Relaxed structures from a DFT study of the gas-phase insertion Al(CH3)2Cl + SiH2 → Al(SiH2Cl)(CH3)2

They can include metastable forms and fragments. Learned potentials proposed many of the starting structures.

A free molecule (1 Al, 2 C, 1 Cl, 8 H and 1 Si atoms, singlet), relaxed in ωB97X-D3(BJ):
13
pbc="F F F"
Al -0.156 -0.052 -0.149
C 0.091 1.292 -1.537
H -0.788 1.959 -1.59
H 0.184 0.825 -2.533
H 0.978 1.922 -1.369
C -1.557 -1.406 -0.281
H -1.397 -2.039 -1.172
H -2.545 -0.931 -0.416
H -1.622 -2.072 0.593
Si 1.338 -0.02 1.795
H 2.22 -1.215 1.913
H 0.647 0.111 3.108
Cl 2.607 1.625 1.639

An intermediate (1 Al, 2 C, 1 Cl, 8 H and 1 Si atoms, singlet), relaxed in ωB97X-D3(BJ):
13
pbc="F F F"
Al -0.054 -0.042 -0.202
C -1.648 -1.157 -0.322
H -1.562 -1.876 -1.155
H -1.821 -1.738 0.598
H -2.549 -0.549 -0.512
C 0.438 1.387 -1.43
H -0.42 2.047 -1.642
H 0.776 0.975 -2.397
H 1.255 2.014 -1.036
Cl -0.032 0.94 2.107
Si 1.496 -0.549 1.557
H 2.778 0.15 1.839
H 1.342 -1.602 2.596

The reactants' complex (1 Al, 2 C, 1 Cl, 8 H and 1 Si atoms, singlet), relaxed in ωB97X-D3(BJ):
13
pbc="F F F"
Al -0.096 0.395 0.634
C 1.825 0.569 0.457
H 2.288 0.787 1.434
H 2.091 1.401 -0.216
H 2.292 -0.35 0.065
C -0.781 -0.456 -1.222
H -1.699 -0.602 -1.813
H 0.06 -0.903 -1.767
H -0.662 0.653 -1.315
Cl -1.185 2.072 1.298
Si -1.417 -1.708 0.277
H -0.33 -1.189 1.355
H -2.387 -0.669 0.813
